Relaxed surfaces of MgSiAs2 (C222)

Miller indices refer to the conventional cell with roughly a = 16.2 Å, b = 6.0 Å, c = 5.8 Å. A slab's termination, or an adsorbate's site, needn't be the most stable one. Unless it was free, the lattice is the bulk crystal's, which may come from another functional.

A (310) slab (18 As, 9 Mg and 9 Si atoms), relaxed in r2SCAN with the first 12 atoms held:
36
Lattice="5.8449 0 0 0 12.0206 0 0 0 24.4987" pbc="T T F"
As 1.395 1.904 11.144
Mg 0 4.087 11.188
Si 0 0 11.278
As 1.721 6.01 11.278
Mg 0 7.933 11.367
As 1.395 10.116 11.411
As 4.45 0.069 13.185
Si 2.922 10.263 13.233
Mg 2.922 2.216 13.27
Si 2.922 6.19 13.306
As 4.124 8.226 13.27
As 4.45 4.363 13.354
As 1.343 9.524 7.003
As 2.01 1.63 7.08
As 1.621 5.793 7.37
Mg 0.323 11.806 7.558
Mg 0.406 3.523 7.716
Si 0.421 7.705 7.86
Si 2.849 1.77 9.213
As 4.391 7.679 9.207
Mg 2.84 9.817 9.152
As 4.179 3.75 9.277
Si 2.984 5.762 9.262
As 4.38 11.953 9.395
As 1.387 6.368 15.166
As 1.688 10.463 15.231
Si 5.831 4.473 15.29
Mg 5.752 8.535 15.301
Mg 5.778 0.325 15.42
As 1.33 2.501 15.385
Si 3.234 2.549 16.65
Mg 3.345 6.641 16.844
Si 3.372 10.551 16.805
As 4.595 4.339 17.331
As 4.175 0.613 17.547
As 4.54 8.856 17.677

A (011) slab (30 As, 15 Mg and 15 Si atoms), relaxed in r2SCAN:
60
Lattice="8.3475 0 0 0 16.072 0 0 0 23.0365" pbc="T T F"
As 1.935 4.047 6.82
As 6.478 9.319 6.869
As 2.329 14.887 7.005
As 6.096 14.459 7.346
As 6.6 3.885 7.435
As 1.974 9.324 7.388
Mg 4.319 10.584 7.595
Mg 4.203 5.004 7.654
Mg 8.328 15.857 7.686
Si 8.221 10.343 7.805
Si 4.215 15.752 7.82
Si 0.257 5.064 7.87
As 4.272 1.518 9.223
Mg 2.044 2.904 9.233
As 8.315 12.203 9.195
Mg 6.301 8.196 9.306
Mg 2.244 13.519 9.257
As 0.177 6.79 9.415
Si 2.141 8.142 9.433
Si 6.291 2.765 9.476
As 4.085 6.787 9.495
Si 6.323 13.481 9.484
As 8.269 1.47 9.625
As 4.4 12.125 9.635
As 6.063 4.082 11.441
As 2.152 9.479 11.406
Si 0 0.073 11.518
Mg 4.174 0.15 11.518
Mg 0 5.301 11.518
Si 4.174 5.517 11.518
Si 4.174 10.731 11.518
Mg 0 10.965 11.518
As 1.941 14.784 11.54
As 6.406 14.784 11.497
As 2.285 4.082 11.595
As 6.196 9.479 11.631
As 0.078 1.47 13.412
As 3.948 12.125 13.402
As 4.262 6.787 13.542
Si 2.057 2.765 13.56
As 8.171 6.79 13.621
Si 6.206 8.142 13.603
Si 2.024 13.481 13.552
Mg 2.046 8.196 13.73
As 4.076 1.518 13.813
Mg 6.303 2.904 13.804
As 0.033 12.203 13.842
Mg 6.103 13.519 13.78
Si 8.09 5.064 15.166
Si 0.126 10.343 15.231
Si 4.133 15.752 15.217
Mg 4.145 5.004 15.383
Mg 4.029 10.584 15.441
Mg 0.02 15.857 15.351
As 1.747 3.885 15.601
As 6.373 9.324 15.648
As 2.252 14.459 15.691
As 6.018 14.887 16.032
As 6.413 4.047 16.216
As 1.87 9.319 16.168

A (110) slab (24 As, 12 Mg and 12 Si atoms), relaxed in r2SCAN:
48
Lattice="8.5707 0 0 0 11.6898 0 0 0 25.4959" pbc="T T F"
As 2.57 10.617 7.425
As 1.152 0.865 7.989
As 0.944 7.253 8.105
Mg 3.03 5.677 8.442
Mg 4.825 11.367 8.494
Si 2.787 2.991 8.757
As 6.978 10.045 8.97
As 6.752 4.486 9.059
Si 2.28 8.97 9.19
Mg 0.069 2.807 9.458
As 4.239 7.676 9.748
Si 8.565 5.911 9.84
Si 8.532 11.517 9.928
As 4.388 1.75 9.961
As 1.782 4.456 10.685
Si 6.116 8.76 10.757
Si 6.092 3.071 10.886
As 1.611 10.292 11.029
As 7.784 1.448 11.596
As 7.663 7.189 11.61
Mg 3.696 5.999 11.746
Mg 3.636 0.021 11.795
Mg 1.253 2.825 12.665
As 5.388 10.016 12.669
As 5.255 4.171 12.827
Mg 0.819 8.669 12.831
Mg 6.947 0.154 13.75
Mg 7.007 5.865 13.701
As 2.98 1.344 13.886
As 2.858 7.293 13.899
As 0.461 4.447 14.467
Si 4.55 8.916 14.61
Si 4.527 2.916 14.739
As 0.29 10.301 14.811
As 6.255 7.595 15.534
Si 2.111 5.672 15.568
Si 2.078 0.066 15.656
As 6.404 1.831 15.748
Mg 2.003 8.652 16.038
Si 8.363 3.125 16.306
As 3.891 10.331 16.437
As 3.665 4.2 16.526
Si 7.856 8.836 16.739
Mg 5.818 5.522 17.002
Mg 7.612 11.522 17.054
As 1.128 1.408 17.391
As 0.92 6.71 17.507
As 8.072 4.772 18.071

A (301) slab (36 As, 18 Mg and 18 Si atoms), relaxed in r2SCAN:
72
Lattice="5.9598 0 0 0 23.786 0 0 0 24.544" pbc="T T F"
As 1.313 22.404 6.836
As 1.119 6.101 6.997
As 1.329 2.271 7.124
As 1.99 18.246 7.072
As 1.702 14.093 7.212
As 1.654 9.827 7.324
Mg 0.281 12.065 7.627
Mg 0.394 16.274 7.71
Mg 0.311 20.075 7.673
Si 0.319 0.274 7.906
Si 0.296 4.15 7.944
Si 0.284 8.081 7.949
Mg 2.829 21.876 9.02
Mg 2.814 6.049 9.077
As 4.284 8.183 9.088
As 4.252 12.091 9.224
Si 2.846 14.062 9.196
Si 2.873 17.964 9.179
Mg 2.888 2.133 9.319
Si 2.932 10.169 9.306
As 4.247 15.996 9.294
As 4.502 0.1 9.433
As 4.371 19.811 9.419
As 4.566 4.169 9.494
As 1.434 18.014 11.092
Mg 5.909 7.818 11.178
As 1.555 9.858 11.216
As 1.272 21.806 11.157
As 1.448 5.696 11.294
Mg 5.876 11.985 11.332
As 1.64 13.953 11.262
Mg 5.857 15.915 11.345
Si 5.873 19.815 11.276
As 1.25 1.893 11.389
Si 5.912 3.874 11.428
Si 5.862 23.709 11.378
Si 2.932 5.865 13.116
As 4.23 7.845 13.155
Si 2.882 9.816 13.166
Mg 2.877 17.61 13.199
Mg 2.896 21.539 13.212
As 4.428 4.043 13.25
Si 2.893 13.709 13.268
As 4.62 19.571 13.282
As 4.535 23.666 13.328
Mg 2.929 1.92 13.366
As 4.252 11.719 13.387
As 4.414 15.511 13.452
As 1.586 5.57 15.05
As 1.522 9.638 15.111
As 1.392 13.713 15.125
Mg 5.868 7.605 15.225
As 1.267 17.528 15.25
Si 5.912 23.355 15.238
Si 5.826 19.463 15.348
As 1.272 21.434 15.32
Si 5.853 15.561 15.365
As 1.304 1.555 15.456
Mg 5.794 3.69 15.467
Mg 5.809 11.648 15.524
Si 3.264 1.658 16.595
Si 3.276 5.588 16.6
Si 3.299 9.465 16.638
Mg 3.374 17.251 16.834
Mg 3.291 13.45 16.871
Mg 3.261 21.46 16.917
As 4.634 23.697 17.22
As 4.682 19.432 17.332
As 4.309 7.468 17.42
As 4.099 3.638 17.547
As 4.97 15.279 17.472
As 4.292 11.12 17.708

A (401) slab (48 As, 24 Mg and 24 Si atoms), relaxed in r2SCAN:
96
Lattice="5.9598 0 0 0 28.371 0 0 0 27.5644" pbc="T T F"
As 1.338 1.84 7.171
As 1.728 5.54 7.812
As 3.556 15.496 7.931
As 4.446 19.447 8.109
Si 0.889 28.113 8.11
Si 0.379 3.692 8.18
As 1.836 9.779 8.187
Mg 0.393 7.705 8.37
As 4.411 23.846 8.471
Si 3.048 17.659 8.621
Mg 3.124 21.667 8.565
Mg 2.896 25.945 8.88
Mg 0.568 11.789 9.031
As 4.755 27.92 9.089
Mg 3.011 1.448 9.227
As 1.934 14.132 9.235
As 4.386 3.644 9.331
Mg 5.729 15.552 9.51
Si 3.007 5.548 9.806
As 1.122 17.73 9.792
As 4.342 7.495 9.933
Si 5.736 19.629 10.118
As 1.096 21.573 10.131
Si 2.966 9.452 10.163
Si 5.64 23.498 10.385
As 4.369 11.389 10.579
As 1.142 25.353 10.746
Si 5.844 27.317 11.086
Si 3.068 13.327 11.158
As 1.445 0.731 11.292
Mg 5.945 2.886 11.363
As 1.617 4.923 11.65
As 4.522 15.061 11.707
Mg 2.885 17.052 11.675
Mg 0.031 7.018 11.955
As 4.456 19.094 12.055
As 1.744 9.045 12.172
Mg 2.771 21.152 12.195
As 4.518 23.101 12.456
Mg 5.951 10.923 12.605
Mg 2.857 25.068 12.67
As 1.512 12.997 12.924
As 4.34 27.193 12.879
Si 2.876 0.645 13.193
As 4.219 2.624 13.302
Si 0.064 14.8 13.485
Si 2.889 4.563 13.617
As 1.304 16.821 13.678
As 4.284 6.469 13.887
Si 5.869 18.727 13.947
Si 3.044 8.49 14.079
As 1.239 20.666 14.262
Si 5.856 22.645 14.371
As 4.492 10.293 14.641
As 1.36 24.468 14.686
Mg 5.837 26.593 14.894
Mg 2.972 12.367 14.959
As 1.538 0.19 15.109
Mg 5.751 2.138 15.369
As 4.723 14.245 15.392
As 1.476 4.197 15.51
Mg 3.011 16.272 15.609
Mg 5.865 6.238 15.889
As 1.542 8.229 15.857
As 4.597 18.368 15.915
Mg 2.966 20.404 16.201
As 4.425 22.56 16.272
Si 0.089 9.964 16.406
Si 2.864 24.344 16.478
As 4.122 26.308 16.819
As 1.389 11.902 16.985
Si 2.66 28.163 17.179
As 4.076 1.717 17.433
Si 2.756 3.662 17.446
Si 5.946 13.838 17.401
As 1.362 15.795 17.631
As 4.102 5.56 17.773
Si 0.027 17.742 17.758
Mg 2.75 7.738 18.055
As 1.406 19.646 18.233
As 4.914 9.158 18.33
Mg 0.031 21.843 18.338
Mg 3.548 11.502 18.533
As 1.775 23.741 18.475
Mg 5.876 25.716 18.684
Si 0.068 5.631 18.944
Mg 0.144 1.623 18.999
As 1.431 27.815 19.094
Mg 3.372 15.585 19.195
As 4.816 13.511 19.377
Si 3.359 19.598 19.384
As 1.466 3.843 19.455
Si 3.869 23.548 19.454
As 0.576 7.794 19.633
As 4.708 17.75 19.753
As 4.318 21.45 20.393
